Relaxed structures from a DFT study of Sc on Ga's site at the inversion domain boundary of the type IDB* on (10-10) in GaN (P63mc)

They can include metastable forms and reference structures, such as a clean host or a free molecule. Learned potentials proposed many of the starting structures, and made any amorphous part.

A guest at one site (Ga143N144Sc), relaxed in r2SCAN:
288
Lattice="9.551 0 0 0 10.3685 0 0 0 33.1744" pbc="T T T"
N 6.367 3.196 0.848
N 0.001 3.195 0.862
N 3.183 3.195 0.862
Ga 0 5.148 0.866
Ga 3.184 5.148 0.866
Ga 6.367 5.149 0.861
N 0 8.379 0.868
N 3.184 8.379 0.868
N 6.367 8.379 0.865
Ga 0.001 10.332 0.868
Ga 3.183 10.332 0.868
Ga 6.367 10.331 0.865
N 1.592 0.604 1.787
N 4.776 0.601 1.784
N 7.959 0.601 1.784
Ga 1.592 2.557 1.781
Ga 4.781 2.554 1.767
Ga 7.954 2.554 1.767
N 1.592 5.786 1.784
N 4.777 5.789 1.781
N 7.958 5.789 1.781
Ga 1.592 7.74 1.785
Ga 4.776 7.741 1.783
Ga 7.959 7.741 1.783
N 1.592 3.193 3.623
N 4.788 3.196 3.595
N 7.946 3.196 3.595
Ga 1.592 5.149 3.624
Ga 4.779 5.149 3.618
Ga 7.956 5.149 3.618
N 1.592 8.384 3.623
N 4.779 8.381 3.623
N 7.956 8.381 3.623
Ga 1.592 10.337 3.628
Ga 4.778 10.334 3.626
Ga 7.957 10.334 3.626
N 3.186 0.598 4.548
N 6.367 0.605 4.547
N 9.549 0.598 4.548
Ga 3.207 2.551 4.51
Ga 6.367 2.557 4.53
Ga 9.528 2.551 4.51
N 3.186 5.796 4.53
N 6.367 5.784 4.545
N 9.549 5.796 4.53
Ga -0.001 7.742 4.531
Ga 3.185 7.742 4.531
Ga 6.367 7.734 4.538
N 3.289 3.233 6.312
N 9.446 3.233 6.312
N 6.367 3.203 6.375
Ga 6.367 5.146 6.395
Ga 3.218 5.161 6.37
Ga 9.517 5.161 6.37
N 0.003 8.374 6.381
N 3.181 8.374 6.381
N 6.367 8.39 6.378
Ga 0.002 10.325 6.401
Ga 3.182 10.325 6.401
Ga 6.367 10.332 6.393
N 1.592 0.56 7.301
N 4.777 0.585 7.284
N 7.958 0.585 7.284
Ga 4.798 2.568 7.266
Ga 7.937 2.568 7.266
Sc 1.592 2.666 7.304
N 1.592 5.712 7.282
N 4.785 5.788 7.283
N 7.95 5.788 7.283
Ga 1.592 7.736 7.272
Ga 4.78 7.762 7.274
Ga 7.955 7.762 7.274
Ga 1.592 0.658 9.247
Ga 4.775 0.654 9.231
Ga 7.96 0.654 9.231
N 4.772 2.636 9.223
N 7.962 2.636 9.223
Ga 1.592 5.824 9.239
Ga 4.777 5.842 9.23
Ga 7.958 5.842 9.23
N 1.592 7.802 9.217
N 4.776 7.824 9.221
N 7.959 7.824 9.221
N 1.592 2.631 9.354
N 3.186 0.022 10.124
N 6.367 0.027 10.121
N 9.549 0.022 10.124
Ga 6.367 3.263 10.107
N 3.19 5.209 10.127
N 6.367 5.209 10.119
N 9.545 5.209 10.127
Ga 0.002 8.445 10.102
Ga 3.182 8.445 10.102
Ga 6.367 8.451 10.106
Ga 3.202 3.264 10.156
Ga 9.533 3.264 10.156
Ga 3.186 0.675 11.968
Ga 6.367 0.678 11.963
Ga 9.549 0.675 11.968
N 3.198 2.624 11.991
N 6.367 2.629 11.958
N 9.537 2.624 11.991
Ga 3.185 5.864 11.967
Ga 6.367 5.862 11.961
Ga 9.549 5.864 11.967
N 0 7.813 11.953
N 3.183 7.813 11.953
N 6.367 7.811 11.952
N 1.592 0.034 12.876
N 4.778 0.032 12.877
N 7.957 0.032 12.877
Ga 1.592 3.261 12.883
Ga 4.785 3.266 12.89
Ga 7.95 3.266 12.89
N 1.592 5.217 12.875
N 4.778 5.22 12.878
N 7.957 5.22 12.878
Ga 1.592 8.449 12.871
Ga 4.776 8.448 12.871
Ga 7.958 8.448 12.871
Ga 1.592 0.674 14.715
Ga 4.777 0.673 14.716
Ga 7.958 0.673 14.716
N 1.592 2.626 14.722
N 4.78 2.626 14.725
N 7.955 2.626 14.725
Ga 1.592 5.858 14.714
Ga 4.777 5.86 14.716
Ga 7.958 5.86 14.716
N 1.592 7.811 14.711
N 4.776 7.812 14.711
N 7.959 7.812 14.711
N 0 0.034 15.631
N 3.184 0.034 15.631
N 6.367 0.034 15.633
Ga -0.001 3.265 15.635
Ga 3.184 3.265 15.635
Ga 6.367 3.266 15.643
N 0 5.219 15.631
N 3.184 5.219 15.631
N 6.367 5.22 15.634
Ga 0 8.45 15.629
Ga 3.184 8.45 15.629
Ga 6.367 8.45 15.63
Ga 0 0.674 17.469
Ga 3.184 0.674 17.469
Ga 6.367 0.673 17.471
N 0 2.627 17.472
N 3.184 2.627 17.472
N 6.367 2.626 17.477
Ga 0 5.858 17.469
Ga 3.184 5.858 17.469
Ga 6.367 5.859 17.471
N 0 7.811 17.467
N 3.184 7.811 17.467
N 6.367 7.812 17.468
N 1.592 0.035 18.386
N 4.775 0.035 18.387
N 7.96 0.035 18.387
Ga 1.592 3.267 18.387
Ga 4.775 3.267 18.389
Ga 7.96 3.267 18.389
N 1.592 5.22 18.386
N 4.775 5.22 18.387
N 7.96 5.22 18.387
Ga 1.592 8.451 18.384
Ga 4.775 8.451 18.384
Ga 7.96 8.451 18.384
Ga 1.592 0.673 20.225
Ga 4.775 0.673 20.226
Ga 7.959 0.673 20.226
N 1.592 2.627 20.224
N 4.775 2.627 20.226
N 7.96 2.627 20.226
Ga 1.592 5.857 20.225
Ga 4.775 5.857 20.226
Ga 7.959 5.857 20.226
N 1.592 7.811 20.222
N 4.776 7.811 20.223
N 7.959 7.811 20.223
N 0 0.036 21.141
N 3.184 0.036 21.141
N 6.367 0.036 21.141
Ga 0 3.271 21.134
Ga 3.183 3.271 21.134
Ga 6.367 3.271 21.134
N 0 5.22 21.141
N 3.184 5.22 21.141
N 6.367 5.22 21.141
Ga 0 8.455 21.133
Ga 3.184 8.455 21.133
Ga 6.367 8.455 21.133
Ga 0 0.674 22.987
Ga 3.184 0.674 22.987
Ga 6.367 0.674 22.988
N 0 2.619 22.974
N 3.184 2.619 22.974
N 6.367 2.619 22.974
Ga 0 5.859 22.987
Ga 3.184 5.859 22.987
Ga 6.367 5.859 22.987
N 0 7.803 22.973
N 3.184 7.803 22.973
N 6.367 7.803 22.973
N 1.592 0.046 23.867
N 4.776 0.046 23.867
N 7.959 0.046 23.867
Ga 1.592 3.249 23.859
Ga 4.776 3.249 23.859
Ga 7.959 3.249 23.859
N 1.592 5.23 23.867
N 4.776 5.23 23.867
N 7.959 5.23 23.867
Ga 1.592 8.433 23.859
Ga 4.776 8.433 23.859
Ga 7.959 8.433 23.859
N 1.592 3.183 25.804
N 4.776 3.183 25.804
N 7.959 3.183 25.804
Ga 1.592 5.164 25.812
Ga 4.776 5.164 25.812
Ga 7.959 5.164 25.812
N 1.592 8.367 25.804
N 4.776 8.367 25.804
N 7.959 8.367 25.804
Ga 1.592 10.348 25.812
Ga 4.776 10.348 25.813
Ga 7.959 10.348 25.813
N 0 0.61 26.698
N 3.184 0.61 26.698
N 6.367 0.61 26.698
Ga 0 2.555 26.683
Ga 3.184 2.555 26.683
Ga 6.367 2.555 26.683
N 0 5.795 26.698
N 3.184 5.795 26.698
N 6.367 5.795 26.698
Ga 0 7.739 26.684
Ga 3.184 7.739 26.684
Ga 6.367 7.739 26.684
N 0.001 3.193 28.529
N 3.183 3.193 28.529
N 6.367 3.193 28.529
Ga 0 5.143 28.538
Ga 3.184 5.143 28.538
Ga 6.367 5.143 28.538
N 0 8.377 28.531
N 3.184 8.377 28.531
N 6.367 8.377 28.531
Ga 0 10.327 28.538
Ga 3.184 10.327 28.538
Ga 6.367 10.327 28.538
N 1.592 0.602 29.449
N 4.775 0.602 29.448
N 7.96 0.602 29.448
Ga 1.592 2.556 29.444
Ga 4.775 2.556 29.443
Ga 7.96 2.556 29.443
N 1.592 5.787 29.448
N 4.775 5.787 29.447
N 7.96 5.787 29.447
Ga 1.592 7.741 29.447
Ga 4.775 7.741 29.446
Ga 7.96 7.741 29.446
N 1.592 3.194 31.283
N 4.774 3.194 31.281
N 7.961 3.194 31.281
Ga 1.592 5.147 31.286
Ga 4.775 5.147 31.285
Ga 7.96 5.147 31.285
N 1.592 8.378 31.286
N 4.775 8.378 31.286
N 7.96 8.378 31.286
Ga 1.592 10.331 31.287
Ga 4.775 10.331 31.287
Ga 7.96 10.331 31.287
N 0 0.602 32.204
N 3.184 0.602 32.204
N 6.367 0.602 32.202
Ga 0.001 2.556 32.199
Ga 3.183 2.556 32.199
Ga 6.367 2.555 32.192
N 0 5.787 32.202
N 3.184 5.787 32.202
N 6.367 5.788 32.199
Ga 0 7.74 32.204
Ga 3.184 7.74 32.204
Ga 6.367 7.74 32.202

A guest at one site (Ga143N144Sc), relaxed in r2SCAN:
288
Lattice="9.551 0 0 0 10.3685 0 0 0 33.1744" pbc="T T T"
N 0 3.189 0.867
N 3.186 3.191 0.863
N 6.365 3.191 0.863
Ga 0 5.143 0.868
Ga 3.185 5.143 0.867
Ga 6.366 5.143 0.867
N 0 8.375 0.865
N 3.186 8.373 0.863
N 6.365 8.373 0.863
Ga 0 10.329 0.858
Ga 3.191 10.326 0.853
Ga 6.36 10.326 0.853
N 1.603 0.597 1.758
N 4.776 0.597 1.783
N 7.948 0.597 1.758
Ga 1.596 2.55 1.778
Ga 7.955 2.55 1.778
Ga 4.776 2.551 1.784
N 1.593 5.782 1.784
N 4.776 5.781 1.789
N 7.958 5.782 1.784
Ga 1.593 7.734 1.779
Ga 4.776 7.734 1.784
Ga 7.958 7.734 1.779
N 1.603 3.195 3.616
N 4.775 3.187 3.626
N 7.948 3.195 3.616
Ga 1.599 5.144 3.624
Ga 4.775 5.143 3.63
Ga 7.952 5.144 3.624
N 1.592 8.371 3.62
N 4.775 8.375 3.623
N 7.959 8.371 3.62
Ga 1.602 10.329 3.591
Ga 4.776 10.329 3.625
Ga 7.949 10.329 3.591
N 0 0.63 4.427
N 3.181 0.591 4.547
N 6.37 0.591 4.547
Ga 3.184 2.544 4.54
Ga 6.367 2.544 4.54
Ga 0 2.563 4.507
N 0 5.757 4.543
N 3.185 5.782 4.549
N 6.366 5.782 4.549
Ga 0 7.707 4.527
Ga 3.184 7.732 4.536
Ga 6.367 7.732 4.536
N 0 3.163 6.382
N 3.192 3.202 6.379
N 6.359 3.202 6.379
Ga 0 5.128 6.399
Ga 3.19 5.142 6.396
Ga 6.361 5.142 6.396
N 0 8.296 6.378
N 3.183 8.376 6.38
N 6.368 8.376 6.38
Ga 3.204 10.324 6.403
Ga 6.348 10.324 6.403
Sc 0 10.362 6.394
N 1.684 0.618 7.345
N 4.776 0.586 7.288
N 7.868 0.618 7.345
Ga 1.614 2.588 7.295
Ga 4.776 2.565 7.274
Ga 7.937 2.587 7.295
N 1.596 5.742 7.291
N 7.955 5.742 7.291
N 4.776 5.774 7.285
Ga 1.598 7.723 7.271
Ga 7.953 7.723 7.271
Ga 4.776 7.752 7.272
Ga 4.776 0.656 9.236
N 4.776 2.639 9.223
N 1.59 2.662 9.242
N 7.961 2.662 9.242
Ga 1.594 5.836 9.238
Ga 4.776 5.847 9.233
Ga 7.957 5.836 9.238
N 1.594 7.819 9.219
N 4.775 7.829 9.219
N 7.957 7.819 9.219
Ga 1.614 0.682 9.268
Ga 7.937 0.681 9.268
N 0 0.036 10.12
N 3.194 0.028 10.144
N 6.357 0.028 10.144
Ga 0 3.281 10.122
Ga 3.19 3.274 10.115
Ga 6.361 3.274 10.115
N 0 5.222 10.129
N 3.189 5.217 10.126
N 6.363 5.218 10.126
Ga 0 8.455 10.098
Ga 3.183 8.453 10.105
Ga 6.368 8.453 10.105
Ga 0 0.682 11.967
Ga 3.189 0.683 11.977
Ga 6.362 0.683 11.977
N 0 2.633 11.963
N 3.186 2.634 11.961
N 6.365 2.634 11.961
Ga 0 5.873 11.967
Ga 3.185 5.869 11.966
Ga 6.366 5.869 11.966
N 0 7.822 11.951
N 3.184 7.818 11.955
N 6.367 7.818 11.955
N 1.592 0.041 12.879
N 4.776 0.038 12.89
N 7.959 0.041 12.879
Ga 1.593 3.271 12.876
Ga 4.776 3.271 12.879
Ga 7.959 3.271 12.876
N 1.592 5.225 12.875
N 4.776 5.225 12.878
N 7.959 5.225 12.875
Ga 1.592 8.455 12.871
Ga 4.776 8.454 12.873
Ga 7.959 8.455 12.871
Ga 1.591 0.68 14.717
Ga 4.776 0.68 14.723
Ga 7.96 0.68 14.717
N 1.592 2.633 14.715
N 4.776 2.632 14.717
N 7.959 2.633 14.715
Ga 1.592 5.864 14.714
Ga 4.776 5.864 14.716
Ga 7.959 5.864 14.714
N 1.592 7.817 14.711
N 4.776 7.816 14.713
N 7.959 7.817 14.711
N 0 0.04 15.632
N 3.182 0.039 15.634
N 6.369 0.039 15.634
Ga 0 3.271 15.631
Ga 3.183 3.271 15.633
Ga 6.368 3.271 15.633
N 0 5.224 15.63
N 3.183 5.224 15.631
N 6.368 5.224 15.631
Ga 0 8.455 15.629
Ga 3.183 8.455 15.63
Ga 6.368 8.455 15.63
Ga 0 0.678 17.47
Ga 3.183 0.678 17.471
Ga 6.368 0.678 17.471
N 0 2.631 17.468
N 3.184 2.631 17.469
N 6.368 2.631 17.469
Ga 0 5.862 17.468
Ga 3.184 5.862 17.469
Ga 6.368 5.862 17.469
N 0 7.815 17.466
N 3.184 7.815 17.467
N 6.368 7.815 17.467
N 1.591 0.039 18.386
N 4.776 0.039 18.386
N 7.96 0.039 18.386
Ga 1.592 3.271 18.385
Ga 4.776 3.271 18.385
Ga 7.96 3.271 18.385
N 1.592 5.223 18.385
N 4.776 5.223 18.385
N 7.96 5.223 18.385
Ga 1.592 8.455 18.384
Ga 4.776 8.455 18.383
Ga 7.96 8.455 18.384
Ga 1.592 0.676 20.225
Ga 4.776 0.676 20.225
Ga 7.959 0.676 20.225
N 1.592 2.63 20.222
N 4.776 2.63 20.223
N 7.959 2.63 20.222
Ga 1.592 5.86 20.224
Ga 4.776 5.86 20.224
Ga 7.959 5.86 20.224
N 1.592 7.814 20.221
N 4.776 7.814 20.221
N 7.959 7.814 20.221
N 0 0.038 21.14
N 3.184 0.038 21.14
N 6.368 0.038 21.14
Ga 0 3.273 21.132
Ga 3.184 3.273 21.132
Ga 6.368 3.273 21.132
N 0 5.223 21.14
N 3.184 5.223 21.14
N 6.367 5.223 21.14
Ga 0 8.457 21.131
Ga 3.184 8.457 21.131
Ga 6.367 8.457 21.131
Ga 0 0.676 22.986
Ga 3.184 0.676 22.986
Ga 6.367 0.676 22.986
N 0 2.62 22.972
N 3.184 2.62 22.972
N 6.367 2.62 22.972
Ga 0 5.86 22.986
Ga 3.184 5.86 22.986
Ga 6.367 5.86 22.986
N 0 7.804 22.971
N 3.184 7.804 22.971
N 6.367 7.804 22.971
N 1.592 0.047 23.865
N 4.776 0.047 23.865
N 7.959 0.047 23.865
Ga 1.592 3.25 23.857
Ga 4.776 3.25 23.857
Ga 7.959 3.25 23.857
N 1.592 5.231 23.866
N 4.776 5.231 23.866
N 7.959 5.231 23.866
Ga 1.592 8.434 23.857
Ga 4.776 8.434 23.857
Ga 7.959 8.434 23.857
N 1.592 3.183 25.803
N 4.776 3.183 25.803
N 7.96 3.183 25.803
Ga 1.592 5.164 25.811
Ga 4.776 5.164 25.811
Ga 7.959 5.164 25.811
N 1.592 8.367 25.802
N 4.776 8.367 25.802
N 7.959 8.367 25.802
Ga 1.592 10.348 25.81
Ga 4.776 10.348 25.81
Ga 7.96 10.348 25.81
N 0 0.61 26.696
N 3.183 0.61 26.695
N 6.368 0.61 26.695
Ga 0 2.554 26.682
Ga 3.184 2.554 26.682
Ga 6.368 2.554 26.682
N 0 5.794 26.698
N 3.184 5.794 26.697
N 6.368 5.794 26.697
Ga 0 7.738 26.682
Ga 3.184 7.738 26.682
Ga 6.368 7.738 26.682
N 0 3.191 28.529
N 3.183 3.191 28.529
N 6.368 3.191 28.529
Ga 0 5.141 28.538
Ga 3.183 5.141 28.537
Ga 6.368 5.141 28.537
N 0 8.375 28.529
N 3.183 8.375 28.528
N 6.368 8.375 28.528
Ga 0 10.325 28.536
Ga 3.183 10.325 28.534
Ga 6.368 10.325 28.534
N 1.592 0.6 29.445
N 4.776 0.6 29.44
N 7.959 0.6 29.445
Ga 1.592 2.554 29.445
Ga 4.776 2.554 29.443
Ga 7.959 2.554 29.445
N 1.592 5.784 29.448
N 4.776 5.784 29.447
N 7.959 5.784 29.448
Ga 1.592 7.738 29.444
Ga 4.776 7.738 29.443
Ga 7.959 7.738 29.444
N 1.592 3.191 31.285
N 4.776 3.191 31.282
N 7.959 3.191 31.285
Ga 1.592 5.143 31.287
Ga 4.776 5.143 31.285
Ga 7.959 5.143 31.287
N 1.592 8.375 31.284
N 4.776 8.374 31.282
N 7.959 8.375 31.284
Ga 1.592 10.328 31.282
Ga 4.776 10.327 31.276
Ga 7.959 10.328 31.282
N 0 0.599 32.196
N 3.187 0.599 32.193
N 6.364 0.599 32.193
Ga 0 2.552 32.201
Ga 3.185 2.552 32.199
Ga 6.366 2.552 32.199
N 0 5.782 32.204
N 3.184 5.782 32.203
N 6.367 5.782 32.203
Ga 0 7.736 32.201
Ga 3.185 7.735 32.2
Ga 6.367 7.735 32.2

A guest at one site (Ga143N144Sc), relaxed in r2SCAN:
288
Lattice="9.551 0 0 0 10.3685 0 0 0 33.1744" pbc="T T T"
N 3.195 3.196 0.841
N 6.354 3.196 0.841
N -0.001 3.192 0.865
Ga -0.001 5.147 0.866
Ga 3.186 5.148 0.861
Ga 6.364 5.148 0.861
N -0.001 8.383 0.867
N 3.186 8.38 0.866
N 6.364 8.38 0.866
Ga -0.001 10.336 0.868
Ga 3.186 10.333 0.866
Ga 6.364 10.333 0.866
N 1.594 0.6 1.788
N 4.775 0.605 1.789
N 7.956 0.6 1.788
Ga 1.613 2.557 1.76
Ga 4.775 2.559 1.78
Ga 7.937 2.557 1.76
N 1.593 5.793 1.775
N 4.775 5.786 1.788
N 7.957 5.793 1.775
Ga 1.593 7.741 1.779
Ga 4.775 7.74 1.787
Ga 7.957 7.741 1.779
N 1.682 3.23 3.568
N 4.775 3.196 3.623
N 7.868 3.23 3.568
Ga 4.775 5.149 3.63
Ga 1.616 5.168 3.614
Ga 7.933 5.168 3.614
N 1.595 8.358 3.626
N 4.775 8.382 3.626
N 7.955 8.358 3.626
Ga 1.595 10.312 3.628
Ga 4.775 10.335 3.63
Ga 7.954 10.312 3.628
Ga 3.202 2.552 4.536
Ga 6.348 2.552 4.536
Ga -0.001 7.724 4.544
Ga 3.189 7.739 4.546
Ga 6.361 7.739 4.546
N -0.001 0.527 4.553
N 3.182 0.599 4.551
N 6.368 0.599 4.551
Sc -0.001 2.597 4.556
N -0.001 5.752 4.553
N 3.192 5.794 4.555
N 6.358 5.794 4.556
N 3.18 3.202 6.388
N 6.369 3.202 6.388
Ga 3.185 5.149 6.4
Ga 6.365 5.149 6.4
Ga -0.001 5.17 6.436
N -0.001 8.369 6.393
N 3.185 8.393 6.387
N 6.365 8.393 6.387
Ga -0.001 10.313 6.411
Ga 3.183 10.338 6.403
Ga 6.367 10.338 6.403
N -0.001 3.243 6.52
N 1.59 0.592 7.292
N 4.775 0.596 7.286
N 7.959 0.592 7.292
Ga 1.603 2.58 7.318
Ga 4.775 2.576 7.279
Ga 7.947 2.58 7.319
N 1.604 5.788 7.29
N 4.775 5.776 7.285
N 7.946 5.788 7.29
Ga 1.598 7.761 7.282
Ga 4.775 7.759 7.276
Ga 7.952 7.761 7.282
Ga 1.593 0.648 9.241
Ga 7.957 0.648 9.241
Ga 4.775 0.657 9.233
N 4.775 2.639 9.227
Ga 1.595 5.843 9.236
Ga 4.775 5.84 9.232
Ga 7.956 5.843 9.236
N 1.593 7.825 9.229
N 4.775 7.82 9.223
N 7.958 7.825 9.229
N 1.601 2.626 9.255
N 7.949 2.626 9.256
N 0 0.023 10.126
N 3.187 0.023 10.125
N 6.363 0.023 10.125
Ga 0 3.263 10.112
Ga 3.189 3.265 10.121
Ga 6.361 3.265 10.121
N 0 5.209 10.118
N 3.185 5.21 10.123
N 6.365 5.21 10.123
Ga 0 8.448 10.11
Ga 3.186 8.449 10.109
Ga 6.364 8.449 10.11
Ga 0 0.678 11.965
Ga 3.185 0.677 11.965
Ga 6.366 0.677 11.965
N 0 2.628 11.96
N 3.187 2.626 11.965
N 6.364 2.626 11.965
Ga 0 5.86 11.961
Ga 3.184 5.862 11.964
Ga 6.366 5.862 11.964
N 0 7.81 11.956
N 3.184 7.811 11.956
N 6.366 7.811 11.956
N 1.592 0.034 12.874
N 4.775 0.033 12.876
N 7.958 0.034 12.874
Ga 1.592 3.264 12.874
Ga 4.775 3.264 12.88
Ga 7.959 3.263 12.874
N 1.592 5.218 12.873
N 4.775 5.218 12.876
N 7.959 5.218 12.873
Ga 1.592 8.448 12.871
Ga 4.775 8.448 12.873
Ga 7.959 8.448 12.871
Ga 1.592 0.674 14.713
Ga 4.775 0.674 14.714
Ga 7.959 0.674 14.713
N 1.592 2.626 14.713
N 4.775 2.626 14.717
N 7.959 2.626 14.713
Ga 1.591 5.858 14.712
Ga 4.775 5.859 14.714
Ga 7.959 5.858 14.712
N 1.592 7.811 14.71
N 4.775 7.811 14.712
N 7.959 7.811 14.71
N 0 0.034 15.628
N 3.183 0.034 15.629
N 6.367 0.034 15.629
Ga 0 3.265 15.629
Ga 3.183 3.266 15.631
Ga 6.368 3.266 15.631
N 0 5.219 15.628
N 3.183 5.219 15.629
N 6.367 5.219 15.629
Ga 0 8.45 15.627
Ga 3.183 8.45 15.628
Ga 6.367 8.45 15.628
Ga 0 0.674 17.466
Ga 3.183 0.674 17.467
Ga 6.367 0.674 17.467
N 0 2.627 17.466
N 3.183 2.627 17.467
N 6.367 2.627 17.467
Ga 0 5.858 17.466
Ga 3.183 5.858 17.466
Ga 6.367 5.858 17.466
N 0 7.811 17.465
N 3.183 7.811 17.466
N 6.367 7.811 17.466
N 1.591 0.035 18.383
N 4.775 0.035 18.383
N 7.959 0.035 18.383
Ga 1.591 3.267 18.382
Ga 4.775 3.267 18.382
Ga 7.959 3.267 18.382
N 1.591 5.219 18.383
N 4.775 5.219 18.383
N 7.959 5.219 18.383
Ga 1.591 8.451 18.381
Ga 4.775 8.451 18.382
Ga 7.959 8.451 18.381
Ga 1.591 0.673 20.222
Ga 4.775 0.673 20.222
Ga 7.959 0.673 20.222
N 1.591 2.627 20.22
N 4.775 2.627 20.22
N 7.959 2.627 20.22
Ga 1.591 5.857 20.222
Ga 4.775 5.857 20.222
Ga 7.959 5.857 20.222
N 1.591 7.811 20.22
N 4.775 7.811 20.22
N 7.959 7.811 20.22
N 0 0.036 21.137
N 3.183 0.036 21.137
N 6.367 0.036 21.137
Ga 0 3.271 21.129
Ga 3.183 3.271 21.129
Ga 6.367 3.271 21.129
N 0 5.221 21.137
N 3.183 5.221 21.137
N 6.367 5.221 21.137
Ga 0 8.455 21.129
Ga 3.183 8.455 21.129
Ga 6.367 8.455 21.129
Ga 0 0.674 22.984
Ga 3.183 0.675 22.984
Ga 6.367 0.674 22.984
N 0 2.619 22.969
N 3.183 2.619 22.969
N 6.367 2.619 22.969
Ga 0 5.859 22.983
Ga 3.183 5.859 22.983
Ga 6.367 5.859 22.983
N 0 7.803 22.97
N 3.183 7.803 22.97
N 6.367 7.803 22.97
N 1.591 0.046 23.864
N 4.775 0.046 23.864
N 7.959 0.046 23.864
Ga 1.591 3.25 23.854
Ga 4.775 3.25 23.854
Ga 7.959 3.25 23.854
N 1.591 5.231 23.863
N 4.775 5.231 23.863
N 7.959 5.231 23.863
Ga 1.591 8.434 23.855
Ga 4.775 8.434 23.855
Ga 7.959 8.434 23.855
N 1.591 3.183 25.799
N 4.775 3.183 25.799
N 7.959 3.183 25.799
Ga 1.591 5.164 25.808
Ga 4.775 5.164 25.808
Ga 7.959 5.164 25.808
N 1.591 8.367 25.801
N 4.775 8.368 25.801
N 7.959 8.368 25.801
Ga 1.591 10.348 25.809
Ga 4.775 10.348 25.809
Ga 7.959 10.348 25.809
N -0.001 0.61 26.695
N 3.183 0.61 26.695
N 6.367 0.61 26.695
Ga -0.001 2.555 26.679
Ga 3.182 2.555 26.678
Ga 6.368 2.555 26.678
N -0.001 5.795 26.695
N 3.183 5.795 26.694
N 6.367 5.795 26.694
Ga -0.001 7.739 26.681
Ga 3.183 7.739 26.681
Ga 6.367 7.739 26.681
N -0.001 3.193 28.525
N 3.181 3.193 28.523
N 6.368 3.193 28.523
Ga -0.001 5.143 28.535
Ga 3.183 5.143 28.534
Ga 6.367 5.143 28.534
N -0.001 8.377 28.528
N 3.183 8.377 28.528
N 6.367 8.377 28.528
Ga -0.001 10.327 28.536
Ga 3.183 10.327 28.535
Ga 6.367 10.327 28.535
N 1.591 0.602 29.446
N 4.775 0.602 29.444
N 7.959 0.602 29.447
Ga 1.591 2.557 29.441
Ga 4.775 2.556 29.434
Ga 7.959 2.557 29.441
N 1.591 5.787 29.446
N 4.775 5.787 29.442
N 7.959 5.787 29.446
Ga 1.591 7.741 29.445
Ga 4.775 7.741 29.442
Ga 7.959 7.741 29.445
N 1.591 3.194 31.279
N 4.775 3.195 31.268
N 7.959 3.194 31.279
Ga 1.592 5.147 31.284
Ga 4.775 5.148 31.28
Ga 7.958 5.148 31.284
N 1.591 8.378 31.285
N 4.775 8.378 31.282
N 7.959 8.378 31.285
Ga 1.591 10.331 31.286
Ga 4.775 10.33 31.282
Ga 7.959 10.331 31.286
N -0.001 0.603 32.203
N 3.184 0.601 32.201
N 6.366 0.601 32.201
Ga -0.001 2.556 32.198
Ga 3.188 2.555 32.186
Ga 6.362 2.555 32.186
N -0.001 5.787 32.202
N 3.185 5.788 32.199
N 6.365 5.788 32.199
Ga -0.001 7.74 32.203
Ga 3.184 7.741 32.201
Ga 6.366 7.741 32.201
